Relaxed structures: PtSe2 on ZrNCl

In the stack, the two sheets are strained by up to about 3% to share a cell.

The stack (Cl14N14Pt7Se14Zr14), relaxed in r2SCAN+rVV10:
63
Lattice="9.6506 0 0 4.8253 8.3576 0 0 0 26.3218" pbc="T T F"
Cl 2.068 0.399 7.031
Cl 8.271 1.592 7.031
Cl 4.825 2.786 7.031
Cl 11.031 3.98 7.03
Cl 7.582 5.172 7.03
Cl 4.137 6.367 7.031
Cl 10.339 7.563 7.03
Zr 0 0 8.822
Zr 6.204 1.195 8.82
Zr 2.758 2.388 8.82
Zr 8.963 3.583 8.82
Zr 5.514 4.776 8.82
Zr 11.717 5.97 8.82
Zr 8.272 7.162 8.82
N 4.136 0.796 9.263
N 10.339 1.99 9.264
N 6.894 3.185 9.263
N 3.446 4.378 9.263
N 9.651 5.572 9.263
N 6.205 6.766 9.264
N 12.408 7.959 9.264
N 0 0 10.973
N 6.205 1.194 10.969
N 2.756 2.387 10.969
N 8.962 3.585 10.97
N 5.514 4.777 10.97
N 11.718 5.968 10.97
N 8.273 7.162 10.971
Zr 4.136 0.796 11.411
Zr 10.339 1.991 11.414
Zr 6.893 3.185 11.411
Zr 3.446 4.377 11.412
Zr 9.651 5.572 11.414
Zr 6.205 6.765 11.416
Zr 12.408 7.959 11.413
Cl 2.07 0.391 13.205
Cl 8.275 1.601 13.199
Cl 4.82 2.782 13.184
Cl 11.028 3.976 13.209
Cl 7.577 5.178 13.206
Cl 4.133 6.368 13.208
Cl 10.35 7.562 13.2
Se 7.889 0.562 16.647
Se 1.687 1.768 16.643
Se 8.586 4.146 16.643
Se 12.027 5.346 16.64
Se 5.829 6.537 16.64
Se 9.265 7.731 16.647
Se 5.139 2.958 16.658
Pt 0.311 0.17 17.991
Pt 3.756 1.364 17.996
Pt 7.205 2.557 17.997
Pt 10.651 3.754 17.994
Pt 4.446 4.949 17.994
Pt 7.893 6.138 17.994
Pt 11.338 7.332 17.995
Se 5.824 0.965 19.345
Se 9.275 2.159 19.345
Se 3.068 3.357 19.345
Se 6.514 4.548 19.345
Se 9.96 5.741 19.347
Se 13.407 6.938 19.342
Se 7.202 8.128 19.343
